Relaxed structures from a DFT study of the δ-Ni2Si(010) / 4 atomic planes of hcp Ru(0001) / δ-Ni2Si(010) junction

They can include metastable forms and reference structures, such as a clean host or a free molecule. Learned potentials proposed many of the starting structures, and made any amorphous part.

The stack (112 Ni, 44 Ru and 56 Si atoms), relaxed in r2SCAN under constraints:
212
Lattice="7.0575 0 0 0.1704 9.8211 0 0 0 46" pbc="T T F"
Ni 0.677 1.247 6.5
Ni 3.179 1.87 6.5
Si 5.473 2.054 6.5
Ni 1.336 3.701 6.5
Ni 5.912 4.326 6.5
Si 3.612 4.51 6.5
Ni 0.762 6.157 6.5
Ni 3.264 6.781 6.5
Si 5.559 6.965 6.5
Ni 1.422 8.611 6.5
Ni 5.997 9.237 6.5
Si 3.697 9.421 6.5
Si 0.006 0.007 8.346
Ni 2.3 0.19 8.346
Ni 4.802 0.814 8.346
Si 1.953 2.461 8.346
Ni 6.71 2.645 8.346
Ni 4.228 3.271 8.346
Si 0.091 4.917 8.346
Ni 2.385 5.101 8.346
Ni 4.887 5.724 8.346
Si 2.038 7.372 8.346
Ni 6.795 7.556 8.346
Ni 4.313 8.181 8.346
Ni 0.677 1.247 10.193
Ni 3.179 1.87 10.193
Si 5.473 2.054 10.193
Ni 1.336 3.701 10.193
Ni 5.912 4.326 10.193
Si 3.612 4.51 10.193
Ni 0.762 6.157 10.193
Ni 3.264 6.781 10.193
Si 5.559 6.965 10.193
Ni 1.422 8.611 10.193
Ni 5.997 9.237 10.193
Si 3.697 9.421 10.193
Ni 2.292 0.207 12.027
Ni 4.805 0.813 12.049
Ni 4.233 3.266 12.038
Si 0.096 4.893 12.041
Ni 2.383 5.083 12.039
Ni 4.902 5.722 12.045
Si 2.022 7.344 12.023
Ni 6.788 7.571 12.032
Ni 4.3 8.177 12.029
Si 7.05 0.019 12.051
Si 1.957 2.474 12.056
Ni 6.713 2.622 12.051
Ni 1.377 8.586 13.813
Ni 0.699 1.227 13.905
Ni 3.203 1.867 13.892
Si 5.503 2.02 13.936
Ni 1.36 3.676 13.944
Ni 5.932 4.293 13.875
Si 3.619 4.537 13.87
Ni 0.73 6.14 13.886
Ni 3.247 6.787 13.864
Si 5.539 7.034 13.867
Ni 6 9.316 13.945
Si 3.699 9.42 13.852
Ni 2.262 0.098 15.634
Ni 4.335 3.354 15.63
Si 7.138 4.858 15.746
Ni 2.389 5.138 15.729
Ni 4.888 5.765 15.669
Si 2.012 7.386 15.696
Ni 6.754 7.554 15.708
Ni 4.306 8.225 15.677
Si 2.115 2.437 15.801
Ni 6.785 2.552 15.796
Si 7.004 0.044 15.86
Ni 4.739 0.888 15.869
Ni 5.833 4.298 17.544
Ni 0.771 6.118 17.538
Ni 3.297 6.935 17.526
Ni 1.226 8.522 17.475
Ni 5.752 9.084 17.537
Ni 1.171 1.159 17.55
Ni 1.276 3.656 17.565
Si 3.522 4.655 17.627
Si 5.595 6.795 17.61
Ni 3.563 2.337 17.651
Si 3.417 9.666 17.675
Si 5.925 1.827 17.766
Ru 4.653 5.68 19.576
Ru 6.686 7.545 19.612
Ru 4.067 8.39 19.622
Ru 0.691 2.195 19.746
Ru 5.198 3.037 19.734
Ru 2.669 3.874 19.745
Ru 0.161 4.807 19.725
Ru 2.097 6.626 19.72
Ru 5.849 0.348 19.759
Ru 3.24 1.225 19.798
Ru 1.522 9.332 19.773
Ru 4.312 0.072 21.823
Ru 6.247 1.887 21.846
Ru 5.669 4.552 21.814
Ru 3.131 5.439 21.783
Ru 0.561 6.321 21.809
Ru 5.101 7.21 21.768
Ru 2.535 8.117 21.782
Ru 7.036 9.013 21.816
Ru 1.723 1.017 21.879
Ru 3.702 2.764 21.877
Ru 1.152 3.667 21.867
Ru 4.636 5.729 23.901
Ru 2.086 6.633 23.891
Ru 6.598 7.51 23.922
Ru 4.064 8.379 23.89
Ru 1.475 9.325 23.946
Ru 5.808 0.384 23.952
Ru 3.252 1.281 23.986
Ru 0.687 2.186 24
Ru 5.227 3.075 23.959
Ru 2.657 3.958 23.985
Ru 0.119 4.845 23.954
Ru 4.263 0.065 25.995
Ru 3.691 2.772 26.048
Ru 5.628 4.589 26.043
Ru 3.12 5.522 26.023
Ru 0.59 6.36 26.034
Ru 5.097 7.2 26.021
Ru 2.547 8.172 25.97
Ru 6.994 9.048 26.01
Ru 1.719 1.007 26.145
Ru 6.159 1.851 26.157
Ru 1.135 3.717 26.192
Si 6.933 7.57 28.004
Si 2.273 4.738 28.141
Ni 2.235 7.06 28.118
Si 2.554 9.555 28.092
Ni 0.047 0.311 28.233
Ni 2.495 2.457 28.242
Si 0.197 2.6 28.156
Ni 5.02 3.276 28.23
Ni 7.019 5.097 28.224
Ni 4.518 5.739 28.203
Ni 4.631 8.236 28.219
Ni 4.574 0.872 28.294
Ni 1.058 8.506 29.901
Si 5.852 9.352 29.911
Ni 3.407 4.255 30.039
Si 5.715 4.534 30.022
Ni 6.07 6.84 29.972
Si 3.683 6.958 29.967
Ni 1.491 1.168 30.094
Ni 6.1 1.842 30.06
Si 3.784 2.007 30.071
Ni 0.909 3.629 30.098
Ni 1.463 6.04 30.138
Ni 3.535 9.295 30.133
Ni 6.855 0.08 31.824
Ni 4.438 5.717 31.823
Si 0.294 7.372 31.831
Si 0.258 2.361 31.901
Ni 2.551 2.607 31.905
Ni 5.066 3.254 31.883
Si 2.179 4.857 31.898
Ni 6.923 5.099 31.893
Ni 2.595 7.525 31.877
Ni 5.098 8.166 31.863
Si 2.268 9.793 31.917
Ni 4.42 0.807 31.953
Ni 1.498 1.216 33.74
Ni 6.067 1.822 33.735
Si 3.776 2.049 33.744
Ni 0.896 3.671 33.724
Ni 3.416 4.31 33.729
Si 5.702 4.501 33.728
Ni 1.565 6.127 33.731
Ni 6.143 6.771 33.716
Si 3.841 6.918 33.712
Ni 0.993 8.579 33.718
Ni 3.506 9.185 33.74
Si 5.805 9.374 33.717
Ni 6.859 0.156 35.575
Ni 4.377 0.781 35.575
Si 0.24 2.428 35.575
Ni 2.534 2.612 35.575
Ni 5.037 3.235 35.575
Si 2.187 4.883 35.575
Ni 6.944 5.067 35.575
Ni 4.462 5.692 35.575
Si 0.325 7.339 35.575
Ni 2.619 7.522 35.575
Ni 5.122 8.146 35.575
Si 2.272 9.793 35.575
Ni 1.486 1.212 37.422
Ni 6.061 1.837 37.422
Si 3.761 2.021 37.422
Ni 0.911 3.668 37.422
Ni 3.414 4.292 37.422
Si 5.708 4.475 37.422
Ni 1.571 6.122 37.422
Ni 6.146 6.747 37.422
Si 3.846 6.931 37.422
Ni 0.996 8.579 37.422
Ni 3.499 9.202 37.422
Si 5.793 9.386 37.422
Ni 6.859 0.156 39.268
Ni 4.377 0.781 39.268
Si 0.24 2.428 39.268
Ni 2.534 2.612 39.268
Ni 5.037 3.235 39.268
Si 2.187 4.883 39.268
Ni 6.944 5.067 39.268
Ni 4.462 5.692 39.268
Si 0.325 7.339 39.268
Ni 2.619 7.522 39.268
Ni 5.122 8.146 39.268
Si 2.272 9.793 39.268

The stack (112 Ni, 44 Ru and 56 Si atoms), relaxed in r2SCAN under constraints:
212
Lattice="7.0575 0 0 0.1704 9.8211 0 0 0 46" pbc="T T F"
Ni 0.677 1.247 6.5
Ni 3.179 1.87 6.5
Si 5.473 2.054 6.5
Ni 1.336 3.701 6.5
Ni 5.912 4.326 6.5
Si 3.612 4.51 6.5
Ni 0.762 6.157 6.5
Ni 3.264 6.781 6.5
Si 5.559 6.965 6.5
Ni 1.422 8.611 6.5
Ni 5.997 9.237 6.5
Si 3.697 9.421 6.5
Si 0.006 0.007 8.346
Ni 2.3 0.19 8.346
Ni 4.802 0.814 8.346
Si 1.953 2.461 8.346
Ni 6.71 2.645 8.346
Ni 4.228 3.271 8.346
Si 0.091 4.917 8.346
Ni 2.385 5.101 8.346
Ni 4.887 5.724 8.346
Si 2.038 7.372 8.346
Ni 6.795 7.556 8.346
Ni 4.313 8.181 8.346
Ni 0.677 1.247 10.193
Ni 3.179 1.87 10.193
Si 5.473 2.054 10.193
Ni 1.336 3.701 10.193
Ni 5.912 4.326 10.193
Si 3.612 4.51 10.193
Ni 0.762 6.157 10.193
Ni 3.264 6.781 10.193
Si 5.559 6.965 10.193
Ni 1.422 8.611 10.193
Ni 5.997 9.237 10.193
Si 3.697 9.421 10.193
Ni 2.298 0.172 12.04
Ni 4.818 0.811 12.045
Si 1.937 2.433 12.024
Ni 6.703 2.661 12.033
Ni 4.215 3.266 12.029
Ni 2.377 5.118 12.027
Ni 4.319 8.177 12.037
Si 0.182 9.802 12.041
Si 7.136 4.929 12.051
Ni 4.891 5.724 12.05
Si 2.042 7.385 12.056
Ni 6.798 7.532 12.052
Ni 1.292 3.674 13.814
Ni 0.647 1.228 13.885
Ni 3.162 1.875 13.864
Si 5.455 2.121 13.868
Ni 5.916 4.402 13.944
Si 3.615 4.512 13.85
Ni 0.785 6.137 13.906
Ni 3.288 6.778 13.891
Si 5.589 6.931 13.938
Ni 1.447 8.586 13.946
Ni 6.02 9.203 13.876
Si 3.707 9.446 13.87
Ni 2.346 5.006 15.633
Ni 4.421 8.265 15.631
Ni 2.309 0.229 15.73
Ni 4.806 0.853 15.672
Si 1.93 2.477 15.7
Ni 6.67 2.64 15.709
Ni 4.222 3.313 15.67
Si 0.171 9.769 15.747
Si 2.202 7.345 15.802
Ni 6.871 7.462 15.799
Si 7.083 4.952 15.862
Ni 4.822 5.797 15.865
Ni 0.7 1.21 17.539
Ni 3.221 2.038 17.532
Ni 1.132 3.613 17.476
Ni 5.651 4.164 17.537
Ni 1.256 6.069 17.546
Ni 5.925 9.212 17.545
Si 5.523 1.878 17.616
Ni 1.366 8.569 17.564
Si 3.616 9.574 17.626
Si 3.322 4.74 17.676
Ni 3.648 7.247 17.652
Si 6.008 6.721 17.765
Ru 4.579 0.777 19.587
Ru 6.61 2.639 19.619
Ru 3.992 3.483 19.639
Ru 2.021 1.726 19.731
Ru 0.798 7.106 19.745
Ru 5.298 7.944 19.722
Ru 2.772 8.793 19.74
Ru 0.257 9.724 19.717
Ru 1.452 4.416 19.773
Ru 5.952 5.253 19.759
Ru 3.341 6.125 19.793
Ru 3.052 0.549 21.779
Ru 0.482 1.419 21.814
Ru 5.014 2.312 21.786
Ru 2.452 3.217 21.818
Ru 6.967 4.104 21.836
Ru 4.411 4.985 21.835
Ru 6.348 6.796 21.826
Ru 1.248 8.584 21.843
Ru 5.77 9.462 21.803
Ru 1.833 5.908 21.874
Ru 3.805 7.66 21.858
Ru 4.574 0.817 23.894
Ru 1.996 1.739 23.934
Ru 6.497 2.621 23.933
Ru 5.329 7.962 23.927
Ru 2.771 8.886 23.912
Ru 0.228 9.749 23.943
Ru 3.955 3.507 23.951
Ru 1.392 4.414 23.983
Ru 5.924 5.307 23.955
Ru 3.354 6.176 23.991
Ru 0.807 7.084 23.966
Ru 3.066 0.6 25.977
Ru 0.455 1.472 26.008
Ru 4.956 2.308 25.995
Ru 4.385 4.998 26.038
Ru 3.803 7.753 26.029
Ru 1.278 8.602 26.047
Ru 5.778 9.441 26.025
Ru 2.415 3.243 26.131
Ru 6.853 4.086 26.15
Ru 6.318 6.821 26.052
Ru 1.826 5.948 26.181
Si 0.386 0.003 28.003
Si 3.072 1.983 28.094
Si 2.954 6.976 28.143
Ni 2.919 9.301 28.118
Ni 5.137 0.657 28.222
Ni 0.743 2.562 28.23
Ni 3.181 4.692 28.237
Si 0.88 4.848 28.154
Ni 5.703 5.517 28.23
Ni 0.646 7.335 28.224
Ni 5.205 7.979 28.206
Ni 5.262 3.114 28.293
Ni 1.574 0.93 29.903
Si 6.37 1.774 29.906
Ni 4.09 6.499 30.04
Si 6.398 6.78 30.022
Ni 6.754 9.087 29.97
Si 4.365 9.201 29.968
Ni 4.051 1.72 30.137
Ni 2.176 3.414 30.097
Ni 6.785 4.085 30.06
Si 4.468 4.251 30.07
Ni 1.592 5.873 30.099
Ni 2.146 8.284 30.138
Ni 0.479 2.324 31.825
Ni 5.121 7.962 31.825
Si 0.978 9.617 31.831
Ni 5.611 0.59 31.863
Si 2.781 2.215 31.918
Si 0.942 4.605 31.901
Ni 3.234 4.852 31.905
Ni 5.751 5.499 31.883
Si 2.861 7.102 31.898
Ni 0.548 7.346 31.893
Ni 3.279 9.77 31.878
Ni 5.104 3.053 31.956
Ni 1.505 1.003 33.719
Ni 4.018 1.609 33.742
Si 6.317 1.798 33.717
Ni 2.181 3.461 33.739
Ni 6.75 4.066 33.736
Si 4.459 4.294 33.745
Ni 1.578 5.916 33.724
Ni 4.098 6.555 33.73
Si 6.384 6.746 33.728
Ni 2.247 8.371 33.731
Ni 6.825 9.016 33.717
Si 4.524 9.163 33.713
Ni 5.633 0.569 35.576
Si 2.784 2.217 35.576
Ni 0.483 2.401 35.576
Ni 5.059 3.026 35.576
Si 0.922 4.673 35.576
Ni 3.216 4.856 35.576
Ni 5.718 5.48 35.576
Si 2.869 7.127 35.576
Ni 0.569 7.311 35.576
Ni 5.144 7.937 35.576
Si 1.007 9.583 35.576
Ni 3.301 9.767 35.576
Ni 1.508 1.002 37.422
Ni 4.01 1.626 37.422
Si 6.304 1.81 37.422
Ni 2.167 3.456 37.422
Ni 6.743 4.082 37.422
Si 4.443 4.265 37.422
Ni 1.593 5.913 37.422
Ni 4.095 6.536 37.422
Si 6.39 6.72 37.422
Ni 2.253 8.367 37.422
Ni 6.828 8.992 37.422
Si 4.528 9.176 37.422
Ni 5.633 0.569 39.269
Si 2.784 2.217 39.269
Ni 0.483 2.401 39.269
Ni 5.059 3.026 39.269
Si 0.922 4.673 39.269
Ni 3.216 4.856 39.269
Ni 5.718 5.48 39.269
Si 2.869 7.127 39.269
Ni 0.569 7.311 39.269
Ni 5.144 7.937 39.269
Si 1.007 9.583 39.269
Ni 3.301 9.767 39.269

The stack (112 Ni, 44 Ru and 56 Si atoms), relaxed in r2SCAN under constraints:
212
Lattice="7.0575 0 0 0.1704 9.8211 0 0 0 46" pbc="T T F"
Ni 0.677 1.247 6.5
Ni 3.179 1.87 6.5
Si 5.473 2.054 6.5
Ni 1.336 3.701 6.5
Ni 5.912 4.326 6.5
Si 3.612 4.51 6.5
Ni 0.762 6.157 6.5
Ni 3.264 6.781 6.5
Si 5.559 6.965 6.5
Ni 1.422 8.611 6.5
Ni 5.997 9.237 6.5
Si 3.697 9.421 6.5
Si 0.006 0.007 8.346
Ni 2.3 0.19 8.346
Ni 4.802 0.814 8.346
Si 1.953 2.461 8.346
Ni 6.71 2.645 8.346
Ni 4.228 3.271 8.346
Si 0.091 4.917 8.346
Ni 2.385 5.101 8.346
Ni 4.887 5.724 8.346
Si 2.038 7.372 8.346
Ni 6.795 7.556 8.346
Ni 4.313 8.181 8.346
Ni 0.677 1.247 10.193
Ni 3.179 1.87 10.193
Si 5.473 2.054 10.193
Ni 1.336 3.701 10.193
Ni 5.912 4.326 10.193
Si 3.612 4.51 10.193
Ni 0.762 6.157 10.193
Ni 3.264 6.781 10.193
Si 5.559 6.965 10.193
Ni 1.422 8.611 10.193
Ni 5.997 9.237 10.193
Si 3.697 9.421 10.193
Ni 2.293 0.202 12.029
Ni 4.804 0.812 12.048
Ni 6.713 2.622 12.049
Ni 4.234 3.266 12.037
Si 0.099 4.892 12.04
Ni 2.385 5.087 12.038
Ni 4.905 5.721 12.045
Si 2.024 7.349 12.026
Ni 6.79 7.573 12.032
Ni 4.302 8.177 12.03
Si 7.052 0.019 12.05
Si 1.958 2.47 12.054
Ni 1.378 8.587 13.824
Ni 0.7 1.226 13.904
Ni 3.204 1.862 13.889
Si 5.504 2.02 13.933
Ni 1.369 3.68 13.938
Ni 5.939 4.29 13.876
Si 3.626 4.54 13.868
Ni 0.736 6.14 13.882
Ni 3.249 6.79 13.866
Si 5.542 7.032 13.865
Ni 5.999 9.312 13.941
Si 3.695 9.416 13.858
Ni 4.334 3.35 15.626
Ni 2.267 0.097 15.651
Si 0.1 4.859 15.74
Ni 2.407 5.145 15.729
Ni 4.898 5.764 15.666
Si 2.027 7.391 15.711
Ni 6.764 7.558 15.701
Ni 4.312 8.22 15.682
Si 2.097 2.427 15.787
Ni 6.785 2.556 15.789
Si 6.995 0.042 15.856
Ni 4.732 0.879 15.856
Ni 1.12 1.169 17.548
Ni 1.309 3.675 17.541
Ni 5.858 4.306 17.531
Ni 0.802 6.137 17.517
Ni 1.218 8.53 17.484
Ni 5.743 9.081 17.548
Ni 3.525 2.317 17.618
Si 3.565 4.654 17.623
Si 5.627 6.782 17.6
Ni 3.319 6.948 17.552
Si 5.874 1.822 17.735
Si 3.387 9.649 17.709
Ru 4.677 5.724 19.591
Ru 6.713 7.567 19.596
Ru 4.129 8.408 19.643
Ru 5.263 3.057 19.724
Ru 2.703 3.905 19.749
Ru 0.196 4.832 19.707
Ru 2.091 6.635 19.732
Ru 5.932 0.398 19.756
Ru 3.324 1.273 19.796
Ru 0.78 2.224 19.766
Ru 1.578 9.374 19.767
Ru 6.801 3.359 21.837
Ru 4.271 4.245 21.831
Ru 1.714 5.135 21.808
Ru 6.202 6.038 21.764
Ru 3.675 6.915 21.797
Ru 1.124 7.819 21.808
Ru 5.633 8.696 21.814
Ru 0.364 0.667 21.857
Ru 4.863 1.553 21.851
Ru 2.315 2.428 21.874
Ru 3.098 9.567 21.85
Ru 5.311 3.049 23.947
Ru 2.764 3.924 23.948
Ru 0.174 4.869 23.899
Ru 4.697 5.746 23.926
Ru 2.159 6.617 23.903
Ru 6.66 7.526 23.903
Ru 4.124 8.4 23.947
Ru 5.898 0.352 23.961
Ru 3.371 1.241 23.994
Ru 0.807 2.148 23.975
Ru 1.587 9.301 23.987
Ru 0.377 0.656 26.045
Ru 6.858 3.367 26
Ru 4.299 4.2 26.014
Ru 1.691 5.079 25.974
Ru 6.199 6.05 26.025
Ru 3.651 6.891 26.039
Ru 1.122 7.73 26.027
Ru 5.67 8.662 26.047
Ru 4.959 1.575 26.146
Ru 2.347 2.423 26.148
Ru 3.104 9.533 26.183
Si 4.373 5.673 28.006
Si 1.69 3.694 28.095
Ni 2.014 6.185 28.123
Si 1.972 8.508 28.143
Ni 6.109 0.15 28.229
Si 3.876 0.821 28.154
Ni 1.578 0.968 28.242
Ni 4.023 3.107 28.232
Ni 6.679 5.015 28.221
Ni 6.784 7.511 28.207
Ni 4.283 8.153 28.223
Ni 6.558 2.555 28.295
Si 5.451 3.895 29.907
Ni 3.19 4.739 29.904
Si 0.564 6.291 29.97
Ni 5.234 6.407 29.972
Si 5.589 8.712 30.023
Ni 0.84 8.993 30.041
Si 0.292 1.419 30.072
Ni 5.033 1.583 30.059
Ni 2.583 2.256 30.095
Ni 0.711 3.952 30.136
Ni 2.786 7.208 30.14
Ni 3.338 9.618 30.101
Ni 4.282 3.346 31.825
Si 3.955 5.875 31.833
Ni 6.868 7.531 31.827
Ni 6.069 0.173 31.882
Ni 1.527 0.819 31.906
Si 3.82 1.065 31.902
Si 1.981 3.456 31.917
Ni 6.208 5.081 31.862
Ni 1.654 5.723 31.878
Ni 4.383 8.147 31.894
Si 2.07 8.39 31.899
Ni 6.716 2.619 31.957
Si 0.304 1.378 33.746
Ni 5.07 1.604 33.736
Ni 2.582 2.211 33.739
Si 5.504 3.874 33.717
Ni 0.745 4.062 33.741
Ni 3.258 4.668 33.721
Si 0.409 6.329 33.714
Ni 5.165 6.477 33.717
Ni 2.686 7.121 33.731
Si 5.606 8.748 33.728
Ni 0.835 8.938 33.73
Ni 3.354 9.577 33.726
Ni 6.102 0.192 35.576
Ni 1.548 0.815 35.576
Si 3.842 0.999 35.576
Ni 6.762 2.646 35.576
Ni 4.28 3.271 35.576
Si 1.98 3.455 35.576
Ni 6.188 5.102 35.576
Ni 1.633 5.726 35.576
Si 3.927 5.91 35.576
Ni 6.847 7.556 35.576
Ni 4.365 8.182 35.576
Si 2.065 8.366 35.576
Si 0.321 1.406 37.422
Ni 5.078 1.59 37.422
Ni 2.596 2.215 37.422
Si 5.516 3.862 37.422
Ni 0.753 4.046 37.422
Ni 3.256 4.669 37.422
Si 0.406 6.317 37.422
Ni 5.163 6.501 37.422
Ni 2.681 7.126 37.422
Si 5.602 8.773 37.422
Ni 0.838 8.957 37.422
Ni 3.341 9.58 37.422
Ni 6.102 0.192 39.269
Ni 1.548 0.815 39.269
Si 3.842 0.999 39.269
Ni 6.762 2.646 39.269
Ni 4.28 3.271 39.269
Si 1.98 3.455 39.269
Ni 6.188 5.102 39.269
Ni 1.633 5.726 39.269
Si 3.927 5.91 39.269
Ni 6.847 7.556 39.269
Ni 4.365 8.182 39.269
Si 2.065 8.366 39.269

One of the parted halves (56 Ni, 44 Ru and 28 Si atoms), relaxed in r2SCAN with the first 36 atoms held:
128
Lattice="7.0575 0 0 0.1704 9.8211 0 0 0 46" pbc="T T F"
Ni 0.677 1.247 6.5
Ni 3.179 1.87 6.5
Si 5.473 2.054 6.5
Ni 1.336 3.701 6.5
Ni 5.912 4.326 6.5
Si 3.612 4.51 6.5
Ni 0.762 6.157 6.5
Ni 3.264 6.781 6.5
Si 5.559 6.965 6.5
Ni 1.422 8.611 6.5
Ni 5.997 9.237 6.5
Si 3.697 9.421 6.5
Si 0.006 0.007 8.346
Ni 2.3 0.19 8.346
Ni 4.802 0.814 8.346
Si 1.953 2.461 8.346
Ni 6.71 2.645 8.346
Ni 4.228 3.271 8.346
Si 0.091 4.917 8.346
Ni 2.385 5.101 8.346
Ni 4.887 5.724 8.346
Si 2.038 7.372 8.346
Ni 6.795 7.556 8.346
Ni 4.313 8.181 8.346
Ni 0.677 1.247 10.193
Ni 3.179 1.87 10.193
Si 5.473 2.054 10.193
Ni 1.336 3.701 10.193
Ni 5.912 4.326 10.193
Si 3.612 4.51 10.193
Ni 0.762 6.157 10.193
Ni 3.264 6.781 10.193
Si 5.559 6.965 10.193
Ni 1.422 8.611 10.193
Ni 5.997 9.237 10.193
Si 3.697 9.421 10.193
Ni 2.292 0.207 12.028
Ni 4.804 0.813 12.049
Ni 4.232 3.266 12.038
Si 0.096 4.892 12.041
Ni 2.382 5.084 12.039
Ni 4.901 5.722 12.044
Si 2.021 7.344 12.024
Ni 6.788 7.571 12.033
Ni 4.3 8.177 12.03
Si 7.051 0.019 12.051
Si 1.956 2.473 12.055
Ni 6.712 2.622 12.052
Ni 1.376 8.586 13.815
Ni 0.698 1.227 13.908
Ni 3.201 1.867 13.892
Si 5.501 2.019 13.937
Ni 1.358 3.677 13.943
Ni 5.93 4.292 13.875
Si 3.618 4.536 13.871
Ni 0.731 6.14 13.886
Ni 3.246 6.787 13.864
Si 5.538 7.033 13.867
Ni 6 9.314 13.943
Si 3.699 9.421 13.853
Ni 2.261 0.097 15.636
Ni 4.333 3.353 15.631
Si 7.138 4.856 15.746
Ni 2.389 5.136 15.73
Ni 4.887 5.764 15.669
Si 2.012 7.384 15.697
Ni 6.753 7.552 15.708
Ni 4.306 8.224 15.678
Si 2.107 2.435 15.8
Ni 6.778 2.552 15.798
Si 7 0.041 15.859
Ni 4.737 0.886 15.87
Ni 1.159 1.155 17.549
Ni 5.832 4.304 17.547
Ni 0.774 6.118 17.536
Ni 3.299 6.934 17.529
Ni 1.223 8.519 17.474
Ni 5.753 9.076 17.538
Ni 3.553 2.334 17.644
Ni 1.27 3.655 17.562
Si 3.519 4.656 17.633
Si 5.597 6.791 17.617
Si 3.415 9.662 17.678
Si 5.919 1.828 17.771
Ru 4.655 5.682 19.586
Ru 6.687 7.546 19.619
Ru 4.068 8.387 19.625
Ru 0.7 2.197 19.747
Ru 5.199 3.041 19.732
Ru 2.674 3.875 19.746
Ru 0.157 4.813 19.726
Ru 2.095 6.627 19.725
Ru 5.854 0.343 19.754
Ru 3.249 1.222 19.791
Ru 1.531 9.325 19.77
Ru 4.322 0.069 21.82
Ru 6.252 1.888 21.835
Ru 5.669 4.555 21.823
Ru 3.134 5.448 21.792
Ru 0.564 6.325 21.819
Ru 5.096 7.216 21.788
Ru 2.541 8.109 21.795
Ru 7.043 9.014 21.82
Ru 1.739 1 21.861
Ru 3.71 2.756 21.869
Ru 1.152 3.677 21.855
Ru 4.632 5.744 23.942
Ru 2.089 6.627 23.946
Ru 6.586 7.526 23.944
Ru 4.049 8.403 23.936
Ru 5.828 0.379 23.964
Ru 3.276 1.264 23.978
Ru 0.714 2.174 23.98
Ru 5.226 3.065 23.971
Ru 2.676 3.963 23.969
Ru 0.119 4.85 23.97
Ru 1.492 9.304 23.958
Ru 4.307 0.088 26.011
Ru 1.74 0.986 26.016
Ru 6.247 1.887 26.023
Ru 3.696 2.769 26.019
Ru 1.144 3.678 26.025
Ru 5.655 4.565 26.015
Ru 3.105 5.467 26.01
Ru 0.555 6.345 26.003
Ru 5.063 7.243 26.009
Ru 2.522 8.12 25.997
Ru 7.015 9.024 26.007

One of the parted halves (56 Ni and 28 Si atoms), relaxed in r2SCAN with the first 36 atoms held:
84
Lattice="7.0575 0 0 0.1704 9.8211 0 0 0 46" pbc="T T F"
Ni 6.859 0.156 35.575
Ni 4.377 0.781 35.575
Si 0.24 2.428 35.575
Ni 2.534 2.612 35.575
Ni 5.037 3.235 35.575
Si 2.187 4.883 35.575
Ni 6.944 5.067 35.575
Ni 4.462 5.692 35.575
Si 0.325 7.339 35.575
Ni 2.619 7.522 35.575
Ni 5.122 8.146 35.575
Si 2.272 9.793 35.575
Ni 1.486 1.212 37.422
Ni 6.061 1.837 37.422
Si 3.761 2.021 37.422
Ni 0.911 3.668 37.422
Ni 3.414 4.292 37.422
Si 5.708 4.475 37.422
Ni 1.571 6.122 37.422
Ni 6.146 6.747 37.422
Si 3.846 6.931 37.422
Ni 0.996 8.579 37.422
Ni 3.499 9.202 37.422
Si 5.793 9.386 37.422
Ni 6.859 0.156 39.268
Ni 4.377 0.781 39.268
Si 0.24 2.428 39.268
Ni 2.534 2.612 39.268
Ni 5.037 3.235 39.268
Si 2.187 4.883 39.268
Ni 6.944 5.067 39.268
Ni 4.462 5.692 39.268
Si 0.325 7.339 39.268
Ni 2.619 7.522 39.268
Ni 5.122 8.146 39.268
Si 2.272 9.793 39.268
Si 2.459 0.167 28.106
Si 2.543 5.077 28.107
Ni 0.104 0.1 28.223
Si 7.021 2.488 28.153
Ni 2.268 2.738 28.232
Ni 0.188 5.012 28.223
Si 7.106 7.399 28.153
Ni 2.353 7.649 28.232
Ni 4.629 0.844 28.27
Ni 4.886 3.298 28.287
Ni 4.713 5.755 28.27
Ni 4.972 8.209 28.287
Si 3.688 2.021 29.938
Si 3.773 6.931 29.938
Ni 1.447 1.182 30.046
Si 5.774 4.467 29.979
Ni 1.532 6.093 30.046
Si 5.86 9.378 29.979
Ni 6.051 1.831 30.098
Ni 0.938 3.636 30.12
Ni 3.417 4.309 30.075
Ni 6.136 6.741 30.098
Ni 1.024 8.547 30.12
Ni 3.503 9.219 30.075
Ni 6.849 0.149 31.89
Ni 4.382 0.804 31.863
Si 0.245 2.414 31.903
Ni 2.546 2.595 31.869
Ni 5.028 3.258 31.879
Si 2.181 4.885 31.884
Ni 6.934 5.06 31.89
Ni 4.467 5.714 31.862
Si 0.33 7.325 31.903
Ni 2.631 7.506 31.869
Ni 5.113 8.168 31.879
Si 2.266 9.795 31.884
Ni 1.49 1.218 33.73
Ni 6.054 1.838 33.729
Si 3.76 2.025 33.722
Ni 0.911 3.673 33.732
Ni 3.414 4.299 33.721
Si 5.703 4.478 33.728
Ni 1.575 6.129 33.73
Ni 6.139 6.748 33.729
Si 3.845 6.936 33.722
Ni 0.996 8.584 33.732
Ni 3.499 9.21 33.721
Si 5.788 9.388 33.728
